Relaxed structures: amorphous Hf56Si44 oxide

A learned potential made each cell by melting and quenching, and DFT then relaxed it at 0 K.

A cell of the glass, with its volume free (Hf19O68Si15), relaxed in r2SCAN+rVV10:
102
Lattice="11.0006 0 0 0 11.0006 0 0 0 11.0006" pbc="T T T"
Hf 5.714 8.305 0.047
O 9.016 2.281 0.12
O 7.307 0.374 0.237
O 0.99 8.413 0.351
Hf 10.75 3.195 0.606
O 0.799 4.904 0.662
O 0.782 1.474 0.838
Si 7.915 3.232 0.76
O 7.575 8.982 0.902
Hf 10.002 9.364 0.931
O 4.998 5.197 0.983
Si 2.434 8.171 1.038
O 8.975 4.241 1.559
Si 7.345 10.455 1.591
O 2.443 6.693 1.749
O 6.866 2.576 1.815
Hf 2.1 0.258 1.918
O 5.079 7.771 1.86
Si 1.362 5.466 2.041
O 2.931 9.353 2.045
O 0.308 10.3 2.191
O 8.811 10.854 2.193
O 3.674 1.337 2.447
O 9.825 8.207 2.469
O 6.055 10.33 2.509
O 0.055 3.186 2.666
Hf 4.364 5.76 2.808
O 0.092 5.988 2.938
O 2.354 4.575 3.011
Si 6.379 2.968 3.297
Hf 10.27 0.451 3.545
O 5.073 3.909 3.52
Hf 9.451 4.185 3.546
Hf 4.827 9.021 3.491
Si 10.051 7.103 3.564
O 1.227 1.102 3.677
O 8.684 6.187 3.657
O 6.005 6.233 3.753
Si 4.258 1.184 3.944
O 5.841 1.621 4.045
O 3.496 7.469 4.023
O 7.59 3.682 4.072
Hf 1.471 3.003 4.287
O 4.074 10.653 4.431
O 9.628 2.161 4.514
O 3.449 2.343 4.844
O 10.931 4.373 5.018
O 6.118 8.491 4.99
O 9.882 10.232 4.953
Hf 7.249 6.636 5.114
O 10.334 7.449 5.096
O 3.811 5.36 5.27
Si 3.221 6.857 5.527
Hf 4.793 3.7 5.776
O 1.725 6.627 6.044
O 8.814 5.467 6.134
O 1.107 2.451 6.208
Hf 9.957 2.804 6.435
O 6.38 5.067 6.379
Hf 10.909 6.024 6.478
O 4.033 7.832 6.53
O 7.073 10.678 6.498
O 5.763 2.173 6.661
Hf 9.099 10.403 6.72
O 7.433 7.809 7.011
Hf 5.688 8.848 7.015
Si 7.79 4.763 7.244
Si 6.159 0.796 7.303
O 9.896 1.041 7.255
O 8.206 3.23 7.3
O 3.546 3.611 7.419
O 10.954 4.247 7.642
O 4.866 10.752 7.565
O 9.827 9.215 8.046
Hf 1.461 3.029 8.179
O 10.385 6.926 8.185
O 7.955 5.622 8.578
O 6.912 0.9 8.748
O 1.82 1.015 8.693
Hf 8.482 7.527 8.823
O 4.866 8.041 8.847
O 2.515 9.458 8.789
O 1.971 7.083 8.94
Si 4.01 3.579 9.033
Si 3.251 8.029 9.126
Hf 3.629 0.224 9.238
Hf 0.413 8.464 9.241
O 4.455 2.043 9.332
O 5.055 4.767 9.338
O 7.197 9.291 9.267
O 0.227 2.365 9.725
O 2.553 3.815 9.666
Si 6.739 10.764 9.87
Si 0.931 0.861 10.205
O 10.967 10.51 10.2
O 5.194 10.33 10.342
O 9.709 8.064 10.385
O 6.613 6.665 10.469
O 7.072 4.06 10.7
Si 5.925 5.178 10.659
O 3.54 8.069 10.814
O 2.45 0.181 10.889

A cell of the glass, with its volume free (Hf19O68Si15), relaxed in r2SCAN+rVV10:
102
Lattice="11.0738 0 0 0 11.0738 0 0 0 11.0738" pbc="T T T"
O 9.776 7.12 0.009
O 1.709 5.274 0.13
Hf 4.165 8.485 0.226
O 6.053 2.309 0.353
O 5.315 10.073 0.428
Hf 10.979 0.397 0.491
O 7.97 0.723 0.583
Si 9.021 5.947 0.715
O 3.878 3.717 0.958
O 7.524 6.347 1.102
Si 5.989 5.804 1.151
O 9.762 9.882 1.219
Si 2.393 4.35 1.28
O 5.012 7.061 1.292
O 1.379 3.072 1.576
Hf 10.321 3.437 1.564
O 2.848 8.869 1.628
O 8.394 2.912 1.798
O 1.493 0.066 1.852
O 9.926 5.507 2.063
O 10.479 1.43 2.192
Hf 5.221 2.55 2.369
O 5.981 4.714 2.394
Hf 8.468 0.864 2.538
O 2.407 5.26 2.615
Si 1.867 9.72 2.559
O 3.616 1.614 2.763
Si 9.952 9.242 2.752
O 0.475 8.982 2.948
O 9.271 7.789 2.967
O 6.557 1.062 3.145
Hf 1.645 1.767 3.273
Si 9.713 6.335 3.537
O 10.858 3.538 3.606
O 9.194 10.384 3.568
O 2.49 10.166 4.045
O 8.469 5.569 4.202
O 5.7 3.049 4.26
Hf 1.575 4.948 4.346
O 0.005 6.311 4.367
O 8.783 2.015 4.494
O 2.252 3.152 4.518
Hf 6.716 4.747 4.471
O 0.314 1.261 4.744
O 3.907 8.092 4.741
Si 10.341 2.477 4.804
O 5.53 6.08 5.094
Hf 6.811 1.509 5.197
Si 2.86 9.204 5.301
O 2.892 5.761 5.544
O 7.306 10.651 5.486
Si 4.165 6.734 5.597
O 9.445 8.731 5.81
O 1.669 8.366 6.035
O 10.507 3.458 6.083
O 7.202 3.512 6.247
Si 8.268 9.697 6.369
O 5.326 1.39 6.462
O 3.57 9.851 6.651
O 10.21 5.903 6.909
Hf 10.854 7.754 6.86
O 4.345 7.15 7.193
O 7.312 8.7 7.318
Si 10.315 4.393 7.39
O 8.959 10.767 7.384
O 2.529 1.399 7.515
Hf 4.252 0.456 7.681
O 6.883 5.639 7.735
Si 7.385 4.096 7.778
O 10.493 1.666 8.092
O 1.392 6.823 8.134
Hf 2.763 8.259 8.054
O 8.961 3.975 8.206
O 1.184 9.62 8.204
O 0.598 4.168 8.322
O 9.954 8.222 8.507
Si 9.351 0.664 8.575
O 4.024 4.695 8.633
O 5.801 10.411 8.613
Hf 1.251 2.152 8.701
Hf 5.352 6.171 8.837
Si 6.73 9.087 8.754
O 6.612 3.447 9.079
O 7.991 1.335 9.196
Hf 2.147 5.303 9.285
O 4.703 1.349 9.507
O 5.804 7.994 9.526
O 3.432 7.037 9.718
O 3.149 9.623 9.678
Si 1.569 10.116 9.681
O 2.541 3.232 9.813
O 10.006 10.906 9.811
O 7.747 9.57 9.934
O 1.45 0.629 10.086
Hf 4.621 3.268 10.094
Hf 9.7 8.898 10.268
Hf 6.316 0.27 10.464
Hf 8.097 2.719 10.74
O 5.678 5.184 10.717
O 0.66 9.418 10.814
O 10.237 2.262 10.894
O 9.122 4.522 11.022

A cell of the glass, with its volume free (Hf19O68Si15), relaxed in r2SCAN+rVV10:
102
Lattice="11.0992 0 0 0 11.0992 0 0 0 11.0992" pbc="T T T"
O 8.381 0.411 0.147
Hf 0.691 3.088 0.323
O 2.666 8.214 0.387
O 1.312 1.046 0.645
O 4.164 1.212 0.85
O 3.189 5.758 0.92
Hf 2.722 10.4 0.937
O 9.944 6.802 1.062
Si 3.916 4.354 1.175
O 9.368 9.265 1.333
O 4.589 9.784 1.339
Si 8.762 10.693 1.469
Si 2.647 7.138 1.624
O 5.36 4.753 1.763
O 0.936 9.678 1.762
O 3.001 3.3 1.948
O 10.855 3.806 1.999
O 1.21 6.959 2.291
Hf 10.68 8.13 2.338
O 7.403 10.712 2.398
O 9.672 0.584 2.466
O 6.994 2.799 2.524
O 6.649 7.907 2.741
O 2.646 0.186 2.83
Hf 3.964 1.705 2.95
O 3.61 7.632 2.874
Hf 5.68 9.644 2.853
Si 6.207 4.124 2.99
Hf 0.6 0.013 3.183
Hf 7.935 1.354 3.514
O 0.738 2.02 3.536
Si 10.735 3.252 3.475
O 7.133 5.358 3.487
O 9.166 7.256 3.65
Si 7.462 6.928 3.673
O 5.474 0.475 3.772
O 5.024 3.426 3.902
O 9.26 2.812 4.026
O 10.754 9.469 4.029
Si 3.446 8.016 4.473
O 4.602 9.193 4.608
O 3.317 1.741 4.835
O 0.226 3.949 4.855
O 2.052 8.621 4.95
O 1.091 0.196 5.224
O 7.932 0.554 5.284
O 2.664 4.239 5.319
O 7.48 7.369 5.283
O 3.67 6.691 5.381
Si 9.117 7.124 5.363
Hf 1.419 2.294 5.564
O 9.376 5.595 5.566
Hf 4.486 3.284 5.916
Hf 0.547 9.496 5.893
Hf 4.963 11.057 5.877
O 6.227 4.307 6.017
Si 2.793 5.59 6.223
Hf 9.854 3.899 6.342
O 10.08 8.008 6.271
O 10.584 1.936 6.371
O 5.499 1.694 6.517
Hf 8.94 0.882 6.926
O 6.198 9.928 6.934
O 8.182 2.911 7.083
O 1.542 6.046 7.073
O 10.077 10.341 7.133
O 3.436 11.007 7.148
O 2.796 2.497 7.162
O 3.941 4.978 7.303
Si 6.992 4.003 7.38
O 7.928 5.307 7.807
O 10.923 4.178 7.875
O 1.02 8.76 7.894
Si 2.865 1.129 8.059
O 1.3 0.875 8.348
Hf 10.099 8.683 8.409
O 8.067 7.896 8.527
Hf 6.108 8.896 8.54
O 5.929 3.856 8.595
O 4.185 8.657 8.627
O 8.077 0.669 8.673
Hf 1.017 5.234 8.971
Si 7.614 6.365 8.973
Hf 4.483 5.145 9.189
O 5.984 6.595 9.169
O 3.815 1.449 9.339
Hf 2.447 8.394 9.335
O 2.824 6.351 9.39
O 10.744 6.956 9.493
O 10.294 9.889 9.872
Hf 0.391 0.367 10.012
Si 7.291 0.472 10.047
O 1.954 3.802 9.988
O 6.48 10.155 9.959
O 2.162 10.258 10.11
O 10.586 2.092 10.288
O 8.384 5.929 10.302
O 6.244 1.672 10.382
Si 4.674 1.942 10.599
O 10.853 4.821 10.636
O 4.43 3.646 10.799
Si 9.939 6.138 10.754

A cell of the glass, with its volume free (Hf19O68Si15), relaxed in r2SCAN+rVV10:
102
Lattice="11.1156 0 0 0 11.1156 0 0 0 11.1156" pbc="T T T"
O 3.742 0.841 0.033
Hf 2.317 4.622 0.294
O 7.682 1.894 0.538
O 0.916 0.789 0.708
Hf 6.135 3.732 0.735
Si 0.48 2.327 0.764
O 7.919 8.382 0.82
O 9.565 10.757 0.938
O 9.646 6.247 0.971
O 10.092 2.681 1.23
Hf 2.829 10.667 1.178
O 4.204 9.177 1.329
O 1.732 7.68 1.368
O 5.415 5.344 1.495
Hf 6.178 9.727 1.572
O 1.496 3.206 1.668
Si 8.994 7.495 1.698
Si 8.612 2.304 1.761
Hf 4.173 6.916 1.913
O 2.811 5.233 2.11
O 7.684 3.583 2.319
O 10.253 8.472 2.343
O 5.791 0.267 2.514
Si 0.805 8.365 2.487
O 1.227 9.962 2.52
O 5.913 7.939 2.729
Hf 9.456 10.58 2.819
O 3.117 0.573 2.985
O 8.632 1.303 3.016
O 8.311 7.005 3.095
O 4.291 3.051 3.232
O 7.738 9.569 3.189
Hf 2.423 3.658 3.47
O 3.633 7.294 3.722
Si 7.229 8.054 3.67
Hf 4.822 1.306 3.893
O 1.095 7.801 3.965
O 10.753 0.177 4.144
Hf 1.685 11.104 4.317
O 1.43 2.112 4.409
O 10.069 3.421 4.363
Hf 8.129 3.558 4.403
Si 2.581 8.013 4.694
O 6.49 2.198 4.806
O 2.046 4.85 4.929
O 2.844 9.587 4.871
O 7.638 5.225 5.155
O 7.131 8.089 5.262
Hf 10.708 1.898 5.47
O 7.163 10.863 5.696
O 4.128 1.238 5.833
Si 7.171 1.308 6.028
O 8.605 2.076 5.983
O 2.545 7.207 6.077
Si 1.82 5.77 6.218
O 1.037 0.289 6.262
O 5.073 5.993 6.417
O 0.238 6.076 6.424
Hf 6.971 6.441 6.599
O 0.468 8.822 6.565
O 9.712 10.628 6.642
Hf 8.053 9.447 6.81
O 9.253 7.702 6.864
O 4.696 3.536 7.135
Si 10.849 7.471 7.11
Si 0.137 10.329 7.088
Si 4.646 1.927 7.21
O 11.059 2.618 7.284
O 6.249 1.471 7.395
Si 4.269 5.055 7.45
O 2.63 5.086 7.46
O 6.736 8.183 7.817
O 7.388 5.045 7.914
O 3.833 1.598 8.595
O 0.239 7.295 8.658
O 7.928 10.292 8.695
O 0.326 10.453 8.667
O 8.234 2.699 8.9
O 4.713 5.574 8.94
Hf 10.374 2.697 9.046
O 3.213 7.868 9.026
Si 7.989 4.305 9.158
O 9.624 4.622 9.362
O 8.46 7.164 9.524
Si 4.328 6.94 9.716
Hf 7.216 8.61 9.789
Hf 7.604 0.899 9.861
O 9.742 0.98 9.863
Si 4.263 1.954 10.13
O 5.871 2.116 10.172
Hf 10.125 6.482 10.174
Hf 1.67 7.811 10.323
O 0.77 3.043 10.421
O 5.56 7.699 10.406
O 7.227 4.594 10.545
O 0.964 5.816 10.622
Hf 10.984 10.469 10.6
O 3.899 3.431 10.823
O 10.772 8.459 10.753
O 1.842 9.78 10.796
O 6.646 10.438 10.867
O 3.42 6.441 11.032
